Relaxed crystal structures

CuBO3 (Pnma), relaxed in r2SCAN+U:
{"group": "Pnma", "cell": {"a": 6.561, "b": 6.593, "c": 5.86}, "sites": [["B", "4c", 0.2309, 0.25, 0.2898], ["Cu", "4a", 0, 0, 0], ["O", "4c", 0.3743, 0.25, 0.4723], ["O", "8d", 0.1802, 0.0618, 0.222]]}

CuSeO3 (Pnma), relaxed in r2SCAN+U:
{"group": "Pnma", "cell": {"a": 8.438, "b": 6.531, "c": 5.415}, "sites": [["Se", "4c", 0.1809, 0.25, 0.4355], ["Cu", "4a", 0, 0, 0], ["O", "4c", 0.3897, 0.25, 0.4109], ["O", "8d", 0.1518, 0.0413, 0.2567]]}

CuGeO3 (Pnma), relaxed in r2SCAN+U:
{"group": "Pnma", "cell": {"a": 5.546, "b": 9.409, "c": 4.32}, "sites": [["Ge", "4c", 0.3245, 0.25, -0.0046], ["Cu", "4a", 0, 0, 0], ["O", "4c", 1.0469, 0.25, 0.7864], ["O", "8d", 0.2874, 0.0902, 0.1924]]}

MgGeO3 (P63/mmc), no spin, relaxed in r2SCAN+U:
{"group": "P6_3/mmc", "cell": {"a": 3.281, "c": 11.16}, "sites": [["Mg", "2a", 0, 0, 0], ["Ge", "2c", "1/3", "2/3", 0.25], ["O", "2b", 0, 0, 0.25], ["O", "4f", "1/3", "2/3", 0.0914]]}

CuSiO3 (Pnma), relaxed in r2SCAN+U:
{"group": "Pnma", "cell": {"a": 5.338, "b": 9.259, "c": 4.176}, "sites": [["Si", "4c", 0.3209, 0.25, 0.9762], ["Cu", "4a", 0, 0, 0], ["O", "4c", 0.0696, 0.25, 0.7477], ["O", "8d", 0.2974, 0.0994, 0.1702]]}

LaCuO3 (Pnma), relaxed in r2SCAN+U:
{"group": "Pnma", "cell": {"a": 6.467, "b": 7.268, "c": 5.443}, "sites": [["La", "4c", 0.0987, 0.25, 0.4763], ["Cu", "4a", 0, 0, 0], ["O", "4c", 0.4748, 0.25, 0.5951], ["O", "8d", 0.1569, 0.5425, 0.7241]]}
